Hexagonal CaHgSnSe3 from first principles

CaHgSnSe3 was derived from CaHgGeSe3 (P-6; itself a randomly generated crystal) by replacing Ge by Sn.

Method
We optimised the atoms and lattice with plane-wave PBE in VASP, keeping the symmetry. We then ran the hybrid HSE06 (VASP) on the result. For comparison we relaxed it with the machine-learned potential MACE-MPA-0.

Computing times, on virtual CPUs of a shared server
Method | k-points | One run
PBE (VASP) | 4×4×6 | not given
TASK (GPAW) | 4×4×6 | 4.4 min on 2 CPUs
HSE06 (VASP) | 2×2×3 | not given
MACE-MPA-0 | n/a | under 1 s on 1 CPU
One run is the wall time to compute the 6-atom cell from scratch, at fixed geometry with those k-points, plus any analysis of its bands, orbitals and charges, which differs between methods.

A machine-learned potential finds that this structure, once disturbed, distorts and gains at least 7 meV per atom. The HSE06 k-mesh misses a band edge, which was reached by a step of 0.50 eV along the PBE bands. Spin-orbit coupling is left out of the properties listed below, though the crystal holds Hg.

Structure
data_CaHgSnSe3
_symmetry_space_group_name_H-M 'P-6'
_symmetry_Int_Tables_number 174
_cell_length_a 7.402
_cell_length_b 7.402
_cell_length_c 4.423
_cell_angle_alpha 90
_cell_angle_beta 90
_cell_angle_gamma 120
loop_
_atom_site_label
_atom_site_fract_x
_atom_site_fract_y
_atom_site_fract_z
Ca1 0 0 0.5
Sn1 0.6667 0.3333 0
Se1 0.2955 0.0418 0
Hg1 0.3333 0.6667 0.5

Stability
At 0 K, PBE finds no imaginary vibration at the zone centre, though MACE-MPA-0 finds it unstable against strain.

Properties
Property | Method and value
Band gap (eV) | PBE gives 0.39, HSE06 gives 0.85
Formation energy (eV/atom) | PBE gives −0.590, MACE-MPA-0 gives −0.606
Volume per atom (Å³) | PBE gives 34.98, MACE-MPA-0 gives 34.59
Harmonic-mean electron mass (m_e) | PBE gives 1.179

In PBE the gap is indirect; the valence edge is mainly Se p and Hg s; the conduction edge is mainly Sn p and Se p. In GPAW, PBE gives a harmonic-mean electron mass of 1.293 m_e. PBEsol in the program GPAW disagrees on the volume per atom, giving 27.36 Å³. TASK in the program GPAW disagrees on the band gap, giving 1.10 eV.